Relaxed surfaces of Mn3FeGe2 (Ibam)

Miller indices refer to the conventional cell with roughly a = 5.0 Å, b = 13.1 Å, c = 5.0 Å. A slab's termination, or an adsorbate's site, needn't be the most stable one. Unless it was free, the lattice is the bulk crystal's, which may come from another functional.

A (010) slab (4 Fe, 8 Ge and 12 Mn atoms), relaxed in r2SCAN:
24
Lattice="5.2287 0 0 0 5.2313 0 0 0 25.029" pbc="T T F"
Mn 1.372 0 7.189
Mn 3.856 2.616 7.189
Ge 3.951 0 7.443
Ge 1.278 2.616 7.443
Mn 0 1.308 9.281
Fe 2.614 1.308 9.291
Mn 0 3.923 9.281
Fe 2.614 3.923 9.291
Ge 1.3 0 11
Ge 3.929 2.616 11
Mn 3.906 0 11.501
Mn 1.323 2.616 11.501
Mn 1.292 0 13.528
Mn 3.937 2.616 13.528
Ge 3.914 0 14.03
Ge 1.315 2.616 14.03
Fe 0 1.308 15.738
Mn 2.614 1.308 15.749
Fe 0 3.923 15.738
Mn 2.614 3.923 15.749
Ge 1.337 0 17.587
Ge 3.892 2.616 17.587
Mn 3.987 0 17.84
Mn 1.242 2.616 17.84
